Relaxed point defects in Ag2CdSnSSe3 (P1)

Each is one defect in a periodic cell, named by the atoms that it adds and removes. Nearby atoms may have rearranged, and its site needn't be the most stable one. Unless it was free, the lattice is the bulk crystal's, which may come from another functional.

One S vacancy (Ag12Cd6S5Se18Sn6, charge +2), loosely relaxed in r2SCAN+rVV10:
47
Lattice="-9.199 2.9993 5.7662 -9.2081 3.0247 -5.7939 0.0537 -11.8872 0.028" pbc="T T T"
Ag -9.37 -2.187 -5.636
Se -10.437 -4.47 -4.513
S -7.367 -1.409 -4.406
Se -10.685 1.35 -4.324
Ag -9.252 -0.538 -3.134
Cd -12.007 -3.043 -2.96
Cd -6.027 -2.98 -2.92
Cd -12.182 2.952 -2.877
Cd -5.799 -9.436 -2.362
Ag -9.736 -5.782 -2.445
Se -13.992 -4.353 -1.663
Se -8.02 1.413 -1.553
Se -7.725 -4.413 -1.501
Se -13.974 1.557 -1.514
Se -4.634 -7.371 -1.289
Se -4.731 -1.366 -1.287
Se -10.783 -1.419 -1.249
Se -10.948 -7.448 -1.038
Sn -14.81 -2.17 -0.716
Sn -2.958 -8.842 -0.022
Sn -9.102 -2.862 0.017
Sn -3.155 -2.908 -0.014
Sn -15.29 3.143 -0.005
Sn -9.146 -8.854 0.068
Ag -6.096 -5.549 0.198
Ag -12.385 -5.252 0.164
Ag -12.274 0.543 0.222
Ag -6.269 0.467 0.172
S -4.226 -10.402 1.37
Se -7.471 -7.493 1.409
Se -13.635 -7.362 1.422
S -10.376 -4.423 1.378
Se -13.615 -1.506 1.399
S -4.343 -4.411 1.515
Se -7.481 -1.57 1.521
S -10.414 1.533 1.516
Ag -6.041 -9.37 2.608
Ag -12.261 -3.478 2.616
Ag -12.359 2.532 2.627
Cd -8.999 -5.98 2.9
Ag -6.147 -3.428 2.919
Cd -9.082 -0.077 3.032
Se -10.983 -7.304 4.015
Se -11.07 -1.447 4.155
Se -7.646 1.644 4.466
Se -7.897 -4.327 4.645
Ag -9.816 2.864 5.372

One S vacancy (Ag12Cd6S5Se18Sn6, charge -2), loosely relaxed in r2SCAN+rVV10:
47
Lattice="-9.199 2.9993 5.7662 -9.2081 3.0247 -5.7939 0.0537 -11.8872 0.028" pbc="T T T"
Ag -9.209 -2.738 -5.67
Ag -8.474 -8.187 -5.247
Se -10.627 1.629 -4.553
S -7.509 -1.369 -4.362
Se -10.495 -4.612 -4.244
Ag -9.225 -0.045 -3.097
Ag -8.83 -6.567 -3.028
Cd -6.115 -3.082 -3.01
Cd -6.855 -8.509 -2.94
Cd -12.124 -2.97 -2.939
Cd -12.17 2.997 -2.889
Se -13.848 -4.382 -1.631
Se -7.789 -4.505 -1.499
Se -4.622 -1.516 -1.46
Se -13.922 1.587 -1.469
Se -4.604 -7.604 -1.426
Se -10.716 -1.381 -1.371
Se -7.848 1.424 -1.314
Se -10.746 -7.346 -1.221
Sn -15.71 -3.216 -0.133
Sn -2.93 -8.914 0.015
Ag -6.005 -5.81 0.009
Sn -9.189 -2.934 -0.024
Sn -3.028 -2.931 -0.037
Ag -12.436 -5.689 0.149
Ag -6.001 0.181 0.089
Sn -9.282 2.972 0.074
Sn -15.305 3.116 0.057
Ag -12.296 0.224 0.158
Se -13.971 -1.65 1.181
S -4.311 -10.37 1.432
S -10.612 -4.365 1.356
S -4.348 -4.445 1.367
Se -7.678 -1.455 1.432
Se -7.641 -7.459 1.461
S -10.693 1.621 1.541
Se -14.016 -7.21 1.668
Ag -12.408 -3.154 2.639
Ag -6.01 -3.161 2.613
Ag -6.046 -9.163 2.748
Ag -12.284 3.112 2.842
Cd -9.174 -5.804 2.902
Cd -9.212 0.078 2.985
Se -7.622 -4.261 4.303
Se -10.888 -1.521 4.252
Se -10.525 -7.452 4.5
Se -7.675 1.624 4.53

One S vacancy (Ag12Cd6S5Se18Sn6, charge +1, atomic moments summing to 0.7 μB), loosely relaxed in r2SCAN+rVV10:
47
Lattice="-9.199 2.9993 5.7662 -9.2081 3.0247 -5.7939 0.0537 -11.8872 0.028" pbc="T T T"
Ag -9.27 -2.22 -5.665
Se -10.443 -4.469 -4.521
S -7.352 -1.378 -4.354
Se -10.69 1.37 -4.324
Ag -9.302 -0.563 -3.146
Cd -12.108 -3.154 -2.971
Cd -6.01 -2.989 -2.895
Cd -12.193 2.954 -2.853
Ag -9.743 -5.772 -2.456
Cd -5.785 -9.448 -2.318
Se -13.995 -4.439 -1.606
Se -8.061 1.44 -1.598
Se -7.74 -4.4 -1.487
Se -13.993 1.576 -1.497
Se -4.617 -7.384 -1.257
Se -10.843 -1.471 -1.291
Se -4.717 -1.36 -1.27
Se -10.946 -7.434 -1.035
Sn -14.548 -1.989 -0.875
Sn -2.937 -8.874 -0.02
Sn -9.146 -2.857 0.006
Sn -3.144 -2.922 -0.014
Sn -15.303 3.161 0.008
Sn -9.157 -8.851 0.075
Ag -6.291 0.516 0.114
Ag -6.102 -5.542 0.214
Ag -12.355 -5.239 0.197
Ag -12.353 0.437 0.264
S -4.223 -10.444 1.341
Se -7.479 -7.504 1.42
Se -13.646 -7.357 1.443
S -10.342 -4.441 1.406
Se -7.553 -1.479 1.445
S -4.347 -4.39 1.509
Se -13.65 -1.566 1.52
S -10.451 1.506 1.472
Ag -6.012 -9.362 2.596
Ag -12.242 -3.506 2.626
Ag -12.365 2.52 2.614
Ag -6.228 -3.304 2.803
Cd -8.915 -5.939 2.978
Cd -9.13 -0.065 3.037
Se -10.963 -7.296 3.985
Se -11.035 -1.478 4.201
Se -7.654 1.638 4.448
Se -7.819 -4.333 4.679
Ag -9.82 2.865 5.353

One S vacancy (Ag12Cd6S5Se18Sn6, charge -1, atomic moments summing to 0.7 μB), relaxed in r2SCAN+rVV10:
47
Lattice="-9.199 2.9993 5.7662 -9.2081 3.0247 -5.7939 0.0537 -11.8872 0.028" pbc="T T T"
Ag -9.213 -2.772 -5.629
Se -10.657 1.587 -4.502
S -7.509 -1.378 -4.355
Se -10.588 -4.6 -4.22
Ag -8.749 -6.512 -3.199
Ag -9.229 -0.091 -3.08
Cd -6.716 -8.554 -3.042
Cd -6.101 -3.026 -2.955
Cd -12.223 -2.985 -2.862
Cd -12.204 3.011 -2.896
Se -7.788 -4.504 -1.527
Se -13.953 -4.4 -1.512
Se -13.927 1.589 -1.469
Se -4.612 -7.552 -1.423
Se -10.627 -7.319 -1.369
Se -4.612 -1.485 -1.402
Se -10.731 -1.408 -1.36
Se -7.825 1.486 -1.408
Sn -2.981 -8.915 0.014
Ag -6.028 -5.767 0.026
Sn -15.682 -3.126 0.019
Sn -9.204 -2.965 -0.03
Sn -3.033 -2.945 -0.018
Sn -9.247 3.012 0.034
Ag -12.336 -5.751 0.073
Ag -6.093 0.202 0.098
Ag -12.266 0.255 0.129
Sn -15.32 3.1 0.053
Ag -17.66 -5.223 0.421
Se -13.925 -1.6 1.25
S -4.358 -10.37 1.425
S -10.611 -4.389 1.365
S -4.367 -4.434 1.392
Se -7.689 -1.489 1.435
Se -7.625 -7.444 1.457
S -10.656 1.65 1.492
Se -13.95 -7.235 1.609
Ag -6.038 -3.157 2.67
Ag -12.349 -3.14 2.67
Ag -6.065 -9.164 2.75
Ag -12.276 3.054 2.832
Cd -9.194 -5.852 2.911
Cd -9.232 0.08 2.962
Se -10.867 -1.517 4.282
Se -7.646 -4.317 4.35
Se -10.57 -7.462 4.515
Se -7.688 1.61 4.526

One Se vacancy (Ag12Cd6S6Se17Sn6, charge +2), loosely relaxed in r2SCAN+rVV10:
47
Lattice="-9.199 2.9993 5.7662 -9.2081 3.0247 -5.7939 0.0537 -11.8872 0.028" pbc="T T T"
Ag -9.291 -8.525 -5.656
S -7.515 -1.472 -4.476
Se -10.696 -4.429 -4.395
S -7.447 -7.458 -4.291
Se -10.7 1.504 -4.332
Ag -9.193 -6.144 -3.188
Ag -9.161 -0.252 -3.076
Cd -12.149 -2.812 -2.92
Cd -12.398 2.937 -2.908
Cd -5.986 -9.011 -2.84
Cd -6.38 -2.491 -2.498
Se -7.884 -4.391 -1.589
Se -14.078 1.387 -1.557
Se -10.562 -7.543 -1.479
Se -7.709 1.39 -1.482
Se -4.716 -7.344 -1.26
Se -10.776 -1.274 -1.273
Se -4.494 -1.285 -1.268
Se -13.485 -4.244 -1.112
Sn -15.873 -3.672 -0.635
Ag -12.054 0.843 -0.161
Sn -15.347 3.042 -0.071
Sn -8.969 -8.882 -0.01
Sn -9.227 -2.856 -0.022
Sn -3.002 -2.925 -0.005
Sn -3.146 -8.867 0.081
Ag -11.978 -6.096 0.085
Ag -0.128 -5.628 0.062
Ag -6.256 -5.493 0.129
Ag -6.074 0.335 0.274
S -4.36 -4.428 1.341
S -10.681 -4.325 1.282
Se -7.522 -1.636 1.417
S -10.353 1.591 1.427
Se -13.749 4.346 1.397
Se -7.612 -7.332 1.499
S -4.486 -10.162 1.676
Ag -12.182 2.644 2.614
Ag -6.206 -3.552 2.699
Cd -9.414 -5.861 2.822
Cd -8.988 -0.014 2.859
Ag -5.952 -8.662 3.136
Ag -12.036 -3.432 3.072
Se -10.872 -1.369 4.135
Se -10.98 -7.399 4.308
Se -7.766 -4.541 4.478
Se -7.668 1.597 4.455

One Se vacancy (Ag12Cd6S6Se17Sn6, charge -2), loosely relaxed in r2SCAN+rVV10:
47
Lattice="-9.199 2.9993 5.7662 -9.2081 3.0247 -5.7939 0.0537 -11.8872 0.028" pbc="T T T"
Ag -9.118 -8.654 -5.663
Se -10.676 -4.239 -4.505
S -7.446 -7.314 -4.387
S -7.444 -1.406 -4.359
Se -10.717 1.43 -4.441
Ag -9.235 -6.07 -3.187
Ag -9.124 -0.149 -3.058
Cd -6.116 -8.797 -2.859
Cd -6.008 -2.937 -2.919
Cd -12.18 2.937 -2.892
Cd -12.333 -3.007 -2.827
Se -7.751 -4.456 -1.566
Se -13.833 -4.532 -1.389
Se -10.739 -1.405 -1.399
Se -13.872 1.532 -1.436
Se -7.724 1.522 -1.41
Se -10.614 -7.41 -1.316
Se -4.567 -7.297 -1.276
Se -4.471 -1.611 -1.247
Sn -15.485 -2.711 -0.259
Sn -9.14 -2.895 -0.114
Sn -2.982 -8.859 0.001
Sn -2.904 -3.318 -0.05
Ag -5.908 0.273 0.056
Sn -9.156 2.987 0.126
Sn -15.27 3.052 0.077
Ag -12.171 -5.76 0.164
Ag -6.154 -5.533 0.243
Ag -12.165 0.329 0.229
S -10.422 -4.377 1.335
Se -7.577 -1.455 1.259
Se -13.729 -1.534 1.378
S -4.271 -10.297 1.48
Se -7.601 -7.38 1.578
S -4.481 -4.322 1.628
S -10.351 1.414 1.584
Se -13.714 4.442 1.563
Ag -12.379 -3.474 2.475
Ag -6.058 -9.148 2.823
Ag -12.156 2.6 2.782
Ag -6.305 -3.17 2.852
Cd -9.041 -5.668 3.086
Cd -9.134 -0.547 3.216
Se -10.776 -7.352 4.255
Se -7.67 1.391 4.416
Se -8.173 -3.696 4.555
Ag -10.331 -2.279 4.984

One Se vacancy (Ag12Cd6S6Se17Sn6, charge +1, atomic moments summing to 0.7 μB), loosely relaxed in r2SCAN+rVV10:
47
Lattice="-9.199 2.9993 5.7662 -9.2081 3.0247 -5.7939 0.0537 -11.8872 0.028" pbc="T T T"
Ag -9.237 -8.512 -5.562
S -7.532 -1.47 -4.468
Se -10.728 -4.392 -4.38
Se -10.685 1.49 -4.351
S -7.407 -7.351 -4.193
Ag -9.201 -6.065 -3.167
Ag -9.154 -0.229 -3.056
Cd -6.022 -8.981 -2.863
Cd -12.252 -2.888 -2.855
Cd -12.343 2.917 -2.872
Cd -6.39 -2.482 -2.502
Se -14.06 1.385 -1.55
Se -10.579 -7.506 -1.459
Se -7.867 -4.375 -1.548
Se -7.714 1.41 -1.468
Se -4.685 -7.374 -1.258
Se -10.781 -1.303 -1.306
Se -4.48 -1.294 -1.29
Se -13.616 -4.202 -1.076
Sn -16.156 -3.82 -0.78
Ag -12.014 0.808 -0.189
Sn -15.335 3.025 -0.051
Sn -8.984 -8.852 -0.011
Ag -12.097 -6.052 0.022
Ag -0.137 -5.636 0.024
Sn -3.013 -2.939 -0.008
Sn -9.238 -2.845 -0.004
Sn -3.094 -8.885 0.063
Ag -6.247 -5.543 0.145
Ag -6.085 0.295 0.245
S -10.681 -4.358 1.246
S -4.353 -4.445 1.337
Se -7.538 -1.619 1.439
S -10.352 1.592 1.422
Se -13.759 4.336 1.426
Se -7.605 -7.358 1.511
S -4.405 -10.256 1.601
Ag -12.126 2.705 2.643
Ag -6.183 -3.556 2.684
Cd -9.324 -5.737 2.847
Cd -9 0.003 2.891
Ag -5.853 -8.798 3.034
Ag -12.025 -3.466 3.042
Se -10.903 -1.369 4.114
Se -10.879 -7.366 4.304
Se -7.745 -4.415 4.505
Se -7.634 1.583 4.468

One Ag vacancy (Ag11Cd6S6Se18Sn6, charge -1), relaxed in r2SCAN+rVV10:
47
Lattice="-9.199 2.9993 5.7662 -9.2081 3.0247 -5.7939 0.0537 -11.8872 0.028" pbc="T T T"
Ag -9.177 -8.554 -5.648
S -7.425 -7.349 -4.354
Se -10.652 -4.442 -4.354
S -7.458 -1.442 -4.417
Se -10.71 1.454 -4.415
Ag -9.198 -0.293 -3.1
Ag -9.161 -6.19 -3.023
Cd -6.049 -2.998 -2.913
Cd -12.228 -2.931 -2.854
Cd -12.237 2.997 -2.895
Cd -6.018 -8.837 -2.798
Se -7.848 1.543 -1.562
Se -4.35 -7.289 -1.518
Se -13.935 -4.408 -1.473
Se -7.771 -4.439 -1.478
Se -13.919 1.512 -1.496
Se -10.754 -7.328 -1.278
Se -10.728 -1.402 -1.305
Se -4.667 -1.403 -1.304
Sn -3.083 -2.973 -0.059
Sn -9.172 -8.859 0.021
Sn -3.019 -8.838 -0.029
Ag -5.982 -5.804 -0.012
Sn -9.181 -2.944 0.041
Sn -15.272 -2.831 0.039
Sn -15.312 3.064 -0.026
Ag -0.148 -5.503 0.057
Ag -6.183 0.414 0.133
Ag -12.162 -5.462 0.215
Ag -12.373 0.244 0.25
S -4.329 -10.301 1.44
Se -7.608 -7.419 1.426
S -4.409 -4.411 1.417
Se -7.59 -1.486 1.413
S -10.519 1.531 1.415
Se -13.763 4.486 1.392
S -10.592 -4.14 1.595
Se -13.649 -1.663 1.59
Ag -6.12 -9.17 2.748
Ag -12.287 2.695 2.692
Ag -6.131 -3.254 2.755
Cd -9.188 -5.837 2.88
Cd -9.218 -0.109 2.972
Se -11.086 -1.551 4.114
Se -10.834 -7.409 4.262
Se -7.721 1.5 4.442
Se -7.686 -4.374 4.523

One Cd vacancy (Ag12Cd5S6Se18Sn6, charge -2), loosely relaxed in r2SCAN+rVV10:
47
Lattice="-9.199 2.9993 5.7662 -9.2081 3.0247 -5.7939 0.0537 -11.8872 0.028" pbc="T T T"
Ag -9.187 -8.611 -5.661
Ag -9.118 -2.472 -5.414
S -7.461 -7.35 -4.359
Se -10.746 1.453 -4.389
Se -10.671 -4.483 -4.318
S -7.221 -1.467 -4.188
Ag -9.178 -0.355 -3.195
Ag -9.007 -6.067 -2.872
Cd -12.23 -2.885 -2.883
Cd -12.286 3.013 -2.901
Cd -6.097 -8.899 -2.826
Se -7.649 -4.141 -1.694
Se -4.799 -1.834 -1.601
Se -13.933 -4.379 -1.504
Se -7.826 1.442 -1.507
Se -13.937 1.539 -1.482
Se -4.558 -7.327 -1.354
Se -10.69 -7.364 -1.335
Se -10.755 -1.366 -1.313
Sn -9.14 -2.956 -0.091
Sn -3.142 -2.923 -0.08
Ag -5.929 0.055 -0.131
Sn -3.037 -8.853 0
Ag -6.236 -5.523 -0.01
Sn -15.382 3.026 0.034
Sn -9.214 2.976 -0.012
Ag -12.226 -5.589 0.108
Sn -15.241 -2.83 0.082
Ag -12.392 0.171 0.27
S -4.406 -10.385 1.348
Se -7.596 -7.423 1.387
S -10.495 -4.351 1.419
S -4.431 -4.4 1.408
Se -7.646 -1.482 1.384
S -10.609 1.602 1.443
Se -13.775 4.5 1.382
Se -14.025 -1.352 1.682
Ag -12.251 -3.02 2.554
Ag -6.066 -9.146 2.708
Ag -6.176 -3.219 2.759
Ag -12.429 2.701 2.842
Cd -9.121 -5.908 2.944
Cd -9.227 -0.02 2.901
Se -10.869 -7.407 4.266
Se -10.817 -1.534 4.375
Se -7.685 1.529 4.41
Se -7.688 -4.401 4.544

One Sn vacancy (Ag12Cd6S6Se18Sn5, charge -4), relaxed in r2SCAN+rVV10:
47
Lattice="-9.199 2.9993 5.7662 -9.2081 3.0247 -5.7939 0.0537 -11.8872 0.028" pbc="T T T"
Ag -9.143 -8.384 -5.478
S -7.308 -7.209 -4.424
Se -10.631 -4.482 -4.355
Se -10.737 1.541 -4.425
S -7.463 -1.364 -4.339
Ag -9.179 -6.464 -3.102
Cd -5.984 -3.169 -3.067
Ag -9.241 -0.2 -3.075
Cd -6.229 -8.796 -2.943
Cd -12.312 -3.175 -2.775
Cd -12.275 3.023 -2.844
Se -7.832 -4.464 -1.566
Se -13.94 1.507 -1.491
Se -7.825 1.498 -1.476
Se -4.544 -7.387 -1.379
Se -4.682 -1.526 -1.365
Se -10.769 -1.424 -1.371
Se -14.136 -4.133 -1.338
Se -10.782 -7.325 -1.225
Sn -9.189 -2.926 -0.06
Ag -18.147 0.231 -0.128
Sn -3.001 -8.87 0
Sn -9.122 -8.808 0.041
Ag -12.434 -5.429 0.018
Sn -3.094 -2.983 0.008
Sn -15.319 3.066 -0.014
Ag -6.136 -5.674 0.101
Ag -6.125 0.252 0.091
Ag -12.318 0.242 0.417
Se -13.93 -1.613 1.076
S -4.367 -10.347 1.417
S -10.566 -4.34 1.378
Se -7.612 -1.545 1.419
S -10.493 1.562 1.429
Se -13.776 4.472 1.435
Se -7.604 -7.447 1.537
S -4.386 -4.419 1.461
Ag -12.346 -2.944 2.567
Ag -12.274 2.72 2.742
Ag -6.225 -3.372 2.829
Ag -5.813 -9.001 2.913
Cd -9.085 -5.665 3.001
Cd -9.129 -0.013 2.961
Se -10.82 -7.383 4.253
Se -10.826 -1.503 4.338
Se -7.653 1.583 4.447
Se -7.487 -4.615 4.634

One Sn vacancy (Ag12Cd6S6Se18Sn5, charge -3, atomic moments summing to 0.7 μB), loosely relaxed in r2SCAN+rVV10:
47
Lattice="-9.199 2.9993 5.7662 -9.2081 3.0247 -5.7939 0.0537 -11.8872 0.028" pbc="T T T"
Ag -9.141 -8.393 -5.463
S -7.304 -7.211 -4.43
S -7.435 -1.402 -4.368
Se -10.719 1.529 -4.403
Se -10.665 -4.462 -4.321
Ag -9.172 -6.42 -3.133
Cd -5.958 -3.188 -3.066
Ag -9.196 -0.225 -3.087
Cd -6.257 -8.794 -2.92
Cd -12.342 -3.057 -2.787
Cd -12.27 3.02 -2.847
Se -7.83 -4.466 -1.583
Se -13.933 1.507 -1.495
Se -7.832 1.489 -1.45
Se -4.547 -7.375 -1.395
Se -14.148 -4.193 -1.386
Se -4.656 -1.536 -1.372
Se -10.742 -1.415 -1.366
Se -10.786 -7.288 -1.249
Sn -9.169 -2.937 -0.057
Sn -3.017 -8.851 -0.009
Sn -9.161 -8.81 0.031
Sn -3.063 -2.98 0.012
Ag -18.155 0.131 -0.012
Sn -15.311 3.07 -0.032
Ag -6.113 -5.653 0.062
Ag -12.404 -5.421 0.054
Ag -6.085 0.257 0.107
Ag -12.303 0.191 0.391
Se -13.916 -1.653 1.068
S -10.536 -4.331 1.416
Se -7.607 -1.531 1.417
S -10.53 1.576 1.426
Se -13.797 4.5 1.426
S -4.365 -10.307 1.45
Se -7.628 -7.411 1.477
S -4.42 -4.378 1.46
Ag -12.316 -2.924 2.576
Ag -12.287 2.756 2.736
Ag -5.973 -9.025 2.835
Ag -6.271 -3.349 2.849
Cd -9.15 0.001 2.941
Cd -9.076 -5.713 3.022
Se -10.822 -7.381 4.28
Se -10.789 -1.527 4.359
Se -7.687 1.578 4.466
Se -7.403 -4.698 4.649

One interstitial S atom (Ag12Cd6S7Se18Sn6, charge -2), loosely relaxed in r2SCAN+rVV10:
49
Lattice="-9.199 2.9993 5.7662 -9.2081 3.0247 -5.7939 0.0537 -11.8872 0.028" pbc="T T T"
Ag -9.249 -2.759 -5.73
S -7.697 -7.388 -4.44
Se -10.611 1.495 -4.374
Se -10.609 -4.496 -4.29
S -7.673 -1.429 -4.344
Cd -6.002 -8.791 -2.978
Ag -9.121 -6.168 -2.886
Cd -6.104 -2.814 -2.876
Ag -9.218 -0.198 -2.86
Cd -12.12 -2.986 -2.759
Cd -12.202 2.839 -2.77
Se -14.216 -4.299 -1.973
Se -14.162 1.451 -1.727
Se -7.773 1.639 -1.553
Se -7.654 -4.432 -1.473
Se -10.781 -7.343 -1.294
Se -10.745 -1.414 -1.174
Se -4.626 -1.339 -1.239
Se -4.693 -7.353 -1.008
Ag -12.47 -5.694 -0.389
Sn -15.47 2.894 -0.056
Ag -0.236 -11.468 0.003
Sn -9.081 -8.745 0.049
Sn -9.067 -2.938 0.025
Sn -3.043 -2.877 0.017
Ag -12.361 0.702 0.007
Sn -3.042 -8.857 0.084
Sn -15.127 -3.052 0.158
Ag -6.214 0.523 0.185
Ag -6.151 -5.552 0.377
Se -13.748 -1.111 1.319
S -10.434 1.521 1.326
Se -13.865 4.153 1.34
S -13.541 -4.446 1.406
S -10.348 -4.353 1.416
Se -7.487 -1.503 1.407
S -4.205 -10.48 1.49
S -4.22 -4.37 1.503
Se -7.527 -7.495 1.615
Ag -6.259 -3.558 2.621
Ag -12.298 2.49 2.594
Ag -6.132 -9.56 2.658
Ag -12.262 -2.931 2.844
Cd -9.101 -0.026 2.862
Cd -9.106 -5.862 3.016
Se -11.045 -7.324 4.112
Se -10.836 -1.415 4.288
Se -7.766 1.532 4.499
Se -7.591 -4.48 4.6

One interstitial S atom (Ag12Cd6S7Se18Sn6, charge -1, atomic moments summing to 0.7 μB), relaxed in r2SCAN+rVV10:
49
Lattice="-9.199 2.9993 5.7662 -9.2081 3.0247 -5.7939 0.0537 -11.8872 0.028" pbc="T T T"
Ag -9.232 -2.735 -5.741
S -7.66 -7.443 -4.47
S -7.612 -1.439 -4.374
Se -10.62 1.483 -4.403
Se -10.597 -4.472 -4.305
Ag -9.11 -6.195 -2.979
Cd -6.018 -8.797 -2.927
Ag -9.22 -0.246 -2.938
Cd -6.126 -2.845 -2.837
Cd -12.207 2.886 -2.845
Cd -12.12 -2.998 -2.748
Se -14.152 -4.389 -1.907
Se -14.094 1.478 -1.681
Se -7.813 1.615 -1.572
Se -7.736 -4.43 -1.473
Se -10.756 -7.337 -1.331
Se -10.746 -1.391 -1.199
Se -4.638 -1.362 -1.23
Se -4.699 -7.288 -1.013
Ag -12.565 -5.881 -0.285
Sn -15.444 2.94 -0.067
Ag -0.272 -11.449 0.01
Sn -9.116 -8.776 0.022
Sn -3.012 -8.816 0.044
Sn -9.089 -2.896 0.05
Sn -3.052 -2.905 0.015
Ag -12.339 0.636 0.04
Sn -15.137 -3.073 0.133
Ag -6.221 0.538 0.164
Ag -6.21 -5.474 0.384
S -4.213 -10.422 1.433
S -13.503 -4.455 1.429
Se -7.461 -1.486 1.403
Se -13.745 -1.177 1.365
S -10.438 1.527 1.353
Se -13.853 4.164 1.412
Se -7.552 -7.497 1.544
S -4.228 -4.401 1.499
S -10.358 -4.257 1.515
Ag -6.159 -9.543 2.627
Ag -6.206 -3.493 2.65
Ag -12.264 2.482 2.665
Ag -12.386 -2.93 2.903
Cd -9.077 -0.031 2.861
Cd -9.058 -5.844 2.989
Se -11.026 -7.287 4.08
Se -10.841 -1.43 4.266
Se -7.764 1.548 4.496
Se -7.546 -4.476 4.602

One interstitial Se atom (Ag12Cd6S6Se19Sn6, charge -2), loosely relaxed in r2SCAN+rVV10:
49
Lattice="-9.199 2.9993 5.7662 -9.2081 3.0247 -5.7939 0.0537 -11.8872 0.028" pbc="T T T"
Se -10.619 1.569 -4.477
Se -10.456 -4.502 -4.354
S -7.327 -1.339 -4.285
Se -6.36 -6.223 -3.98
S -8.157 -7.827 -3.523
Ag -9.126 -0.103 -3.15
Cd -5.789 -3.077 -3.1
Cd -12.058 -2.931 -2.922
Cd -11.999 3.062 -2.781
Cd -6.201 -9.127 -2.58
Ag -9.541 -5.983 -2.413
Se -13.824 -4.402 -1.763
Se -7.738 -4.263 -1.56
Se -13.876 1.576 -1.589
Se -10.711 -1.265 -1.405
Se -4.549 -7.434 -1.324
Se -4.666 -1.487 -1.269
Se -7.853 1.239 -1.149
Se -10.972 -7.398 -0.794
Sn -16.174 -3.72 -0.687
Sn -9.165 -2.795 -0.068
Sn -15.272 3.059 -0.052
Sn -2.895 -8.831 -0.006
Ag -6.183 -5.659 0.028
Ag -18.251 -5.49 -0.045
Sn -2.995 -2.936 -0.017
Sn -9.115 -8.87 0.135
Ag -18.114 0.272 0.14
Ag -12.168 0.529 0.127
Ag -12.626 -5.291 0.298
Ag -6.01 0.222 0.407
Se -13.59 -1.466 1.058
S -4.273 -4.531 1.281
S -10.608 -4.224 1.285
S -4.089 -10.403 1.422
Se -7.543 -7.417 1.497
Se -7.591 -1.596 1.538
Se -13.849 4.528 1.477
S -10.503 1.62 1.619
Ag -5.942 -9.274 2.631
Ag -5.866 -3.328 2.632
Ag -12.283 -2.954 2.747
Cd -9.186 -5.664 2.756
Ag -12.35 2.782 2.797
Cd -9.164 -0.067 2.956
Se -10.8 -7.297 4.14
Se -7.578 -4.298 4.273
Se -10.749 -1.535 4.415
Se -7.604 1.513 4.376

One interstitial Se atom (Ag12Cd6S6Se19Sn6, charge -1, atomic moments summing to 0.7 μB), loosely relaxed in r2SCAN+rVV10:
49
Lattice="-9.199 2.9993 5.7662 -9.2081 3.0247 -5.7939 0.0537 -11.8872 0.028" pbc="T T T"
Ag -8.963 -2.778 -5.591
Se -10.582 1.595 -4.483
Se -10.569 -4.481 -4.302
S -7.366 -1.357 -4.33
S -8.098 -7.807 -3.567
Ag -9.15 -0.131 -3.133
Cd -5.831 -3.003 -3.05
Cd -12.164 -2.879 -2.905
Cd -12.023 3.033 -2.812
Cd -6.198 -9.158 -2.584
Ag -9.555 -6.067 -2.492
Se -13.884 -4.458 -1.726
Se -7.739 -4.302 -1.572
Se -13.871 1.563 -1.567
Se -4.525 -7.452 -1.364
Se -10.703 -1.319 -1.388
Se -4.634 -1.458 -1.261
Se -7.871 1.232 -1.181
Se -10.973 -7.416 -0.833
Sn -16.073 -3.577 -0.587
Sn -9.156 -2.852 -0.057
Sn -2.918 -8.858 0
Ag -6.116 -5.67 -0.009
Ag -18.133 -5.403 -0.021
Sn -2.983 -2.909 0.003
Ag -12.08 0.541 0.042
Sn -15.258 3.061 -0.04
Sn -9.185 3.004 0.083
Ag -12.586 -5.333 0.299
Ag -6.047 0.174 0.368
Se -13.555 -1.389 1.145
S -4.327 -4.451 1.31
S -10.611 -4.244 1.316
S -4.127 -10.429 1.4
Se -7.531 -7.433 1.444
Se -7.644 -1.569 1.538
Se -13.833 4.508 1.491
S -10.508 1.623 1.599
Se -15.453 -3.116 1.806
Ag -5.968 -9.304 2.556
Ag -5.926 -3.216 2.646
Cd -9.216 -5.777 2.706
Ag -12.236 -2.962 2.76
Ag -12.33 2.782 2.802
Cd -9.193 -0.031 2.993
Se -10.75 -7.358 4.205
Se -7.641 -4.326 4.234
Se -10.75 -1.53 4.448
Se -7.578 1.536 4.374

One interstitial Ag atom (Ag13Cd6S6Se18Sn6, charge +1), loosely relaxed in r2SCAN+rVV10:
49
Lattice="-9.199 2.9993 5.7662 -9.2081 3.0247 -5.7939 0.0537 -11.8872 0.028" pbc="T T T"
Ag -9.215 -7.449 -5.732
Ag -9.363 -2.479 -5.625
Se -10.665 -4.505 -4.392
S -7.42 -1.494 -4.415
Se -10.757 1.344 -4.406
S -7.294 -7.33 -4.29
Ag -9.246 -0.474 -3.162
Ag -9.209 -6.293 -3.062
Cd -6.065 -3.048 -2.871
Cd -12.222 2.967 -2.887
Cd -6.048 -9.106 -2.846
Cd -12.177 -3.031 -2.795
Se -7.913 -4.429 -1.604
Se -7.977 1.439 -1.611
Se -13.991 1.479 -1.604
Se -13.977 -4.484 -1.534
Se -4.753 -7.362 -1.346
Se -10.791 -7.34 -1.278
Se -10.811 -1.363 -1.298
Se -4.711 -1.472 -1.242
Sn -15.32 3.002 -0.054
Sn -9.171 -8.856 -0.029
Sn -3.143 -8.802 -0.016
Sn -3.181 -3.086 0.024
Sn -15.224 -2.859 -0.016
Sn -9.207 -2.882 -0.039
Ag -6.322 -5.551 0.102
Ag -6.325 0.424 0.123
Ag -12.341 -5.551 0.201
Ag -12.336 0.496 0.174
S -4.31 -10.459 1.325
Se -7.555 -7.521 1.413
S -4.429 -4.617 1.418
S -10.459 -4.414 1.388
Se -7.537 -1.608 1.405
Se -13.639 -1.498 1.417
S -10.424 1.498 1.438
Se -13.698 4.325 1.41
Ag -6.025 -9.299 2.61
Ag -6.142 -3.456 2.744
Ag -12.28 -3.418 2.69
Ag -12.358 2.354 2.653
Cd -9.004 -5.896 2.871
Cd -9.036 -0.131 2.949
Se -11.021 -7.244 4.052
Se -10.972 -1.497 4.175
Se -7.62 1.578 4.438
Se -7.707 -4.389 4.583
Ag -10.261 2.124 4.658
